Relaxed surfaces of AlLiGe (F-43m)

Miller indices refer to the conventional cell with roughly a = 6.0 Å. A slab's termination, or an adsorbate's site, needn't be the most stable one. Unless it was free, the lattice is the bulk crystal's, which may come from another functional.

A (110) slab (7 Al, 7 Ge and 7 Li atoms), relaxed in r2SCAN:
21
Lattice="4.2203 0 0 0 5.9684 0 0 0 26.7209" pbc="T T F"
Li 0 3.088 6.697
Ge 2.11 1.503 6.904
Al 0 0.334 7.467
Al 2.11 2.887 9.078
Ge 0 4.383 9.099
Li 2.11 5.883 9.194
Ge 2.11 1.461 11.25
Li 0 2.95 11.24
Al 0 5.939 11.251
Al 2.11 2.929 13.36
Ge 0 4.428 13.36
Li 2.11 5.93 13.36
Ge 2.11 1.461 15.471
Li 0 2.95 15.481
Al 0 5.939 15.47
Li 2.11 5.883 17.527
Al 2.11 2.887 17.643
Ge 0 4.383 17.622
Al 0 0.334 19.254
Ge 2.11 1.503 19.817
Li 0 3.088 20.024

A (111) slab (5 Al, 5 Ge and 5 Li atoms), relaxed in r2SCAN with the first 7 atoms held:
15
Lattice="4.2203 0 0 -2.1101 3.6549 0 0 0 29.5663" pbc="T T F"
Ge 0 0 11.337
Al 0 2.437 12.199
Li 0 0 13.922
Ge 0 2.437 14.783
Al 2.11 1.218 15.645
Li 0 2.437 17.368
Ge 2.11 1.218 18.229
Li 0 2.437 6.804
Ge 2.11 1.218 7.803
Al 0 0 8.687
Li 2.11 1.218 10.389
Al 0 0 19.092
Li 2.11 1.218 20.757
Ge 0 0 21.819
Al 0 2.437 22.351

A (331) slab (10 Al, 10 Ge and 10 Li atoms), relaxed in r2SCAN with the first 12 atoms held:
30
Lattice="4.2203 0 0 2.1101 9.1979 0 0 0 27.0678" pbc="T T F"
Li 4.22 3.873 11.138
Ge 2.11 2.421 11.48
Al 4.22 0.968 11.822
Li 2.11 7.262 12.507
Ge 4.22 5.809 12.849
Al 2.11 4.357 13.192
Li 2.11 1.452 13.876
Ge 0 0 14.219
Al 4.22 7.746 14.561
Li 4.22 4.841 15.245
Ge 2.11 3.389 15.588
Al 4.22 1.936 15.93
Li 4.22 3.133 6.766
Ge 2.11 1.536 7.243
Al 4.22 0.526 8.039
Li 2.11 6.248 8.168
Ge 4.22 4.846 8.717
Al 2.11 3.407 9.056
Li 2.11 0.489 9.796
Ge 2.11 8.2 10.09
Al 4.22 6.734 10.369
Li 2.11 8.143 16.533
Ge 4.22 6.701 17.06
Al 2.11 5.248 17.413
Li 2.11 2.443 17.956
Al 4.22 8.807 18.35
Ge 4.22 0.91 18.432
Al 4.22 3.127 19.632
Li 4.22 5.983 19.724
Ge 2.11 4.403 19.86

A (311) slab (18 Al, 18 Ge and 18 Li atoms), relaxed in r2SCAN with the first 26 atoms held:
54
Lattice="7.3098 0 0 2.4366 8.0812 0 0 0 30.2558" pbc="T T F"
Al 4.873 2.939 11.529
Al 6.091 6.979 11.529
Ge 2.437 3.673 11.979
Ge 3.655 7.714 11.979
Li 6.091 0.367 12.429
Li 7.31 4.408 12.429
Al 1.218 1.837 13.328
Al 2.437 5.877 13.328
Ge 6.091 2.571 13.778
Ge 7.31 6.612 13.778
Li 3.655 3.306 14.228
Li 4.873 7.347 14.228
Al 4.873 0.735 15.128
Al 6.091 4.775 15.128
Ge 2.437 1.469 15.578
Ge 3.655 5.51 15.578
Li 7.31 2.204 16.028
Li 8.528 6.245 16.028
Al 2.437 3.673 16.927
Al 3.655 7.714 16.927
Ge 6.091 0.367 17.377
Ge 7.31 4.408 17.377
Li 3.655 1.102 17.827
Li 4.873 5.143 17.827
Al 6.091 2.571 18.727
Al 7.31 6.612 18.727
Li 1.807 3.85 6.892
Ge 1.23 1.777 8.273
Ge 2.387 5.925 8.286
Al 3.61 1.946 8.402
Al 4.325 4.492 8.4
Li 7.244 6.609 8.653
Li 6.261 2.559 8.787
Al 2.529 8.055 9.634
Al 1.321 3.996 9.676
Ge 4.929 0.704 10.146
Ge 6.123 4.786 10.151
Li 2.367 1.44 10.707
Li 3.577 5.58 10.712
Ge 4.843 7.367 19.08
Ge 3.695 3.269 19.297
Li 0.031 0.025 19.589
Li 1.279 3.992 19.628
Al 3.805 5.529 20.57
Al 2.473 1.366 20.655
Ge 8.662 6.231 21.042
Li 6.12 6.932 21.043
Ge 7.238 2.207 21.105
Al 5.55 0.459 21.859
Al 6.967 4.595 21.965
Li 4.32 3.119 22.417
Li 3.318 7.738 22.679
Ge 3.36 0.454 22.995
Ge 5.008 5.762 22.96
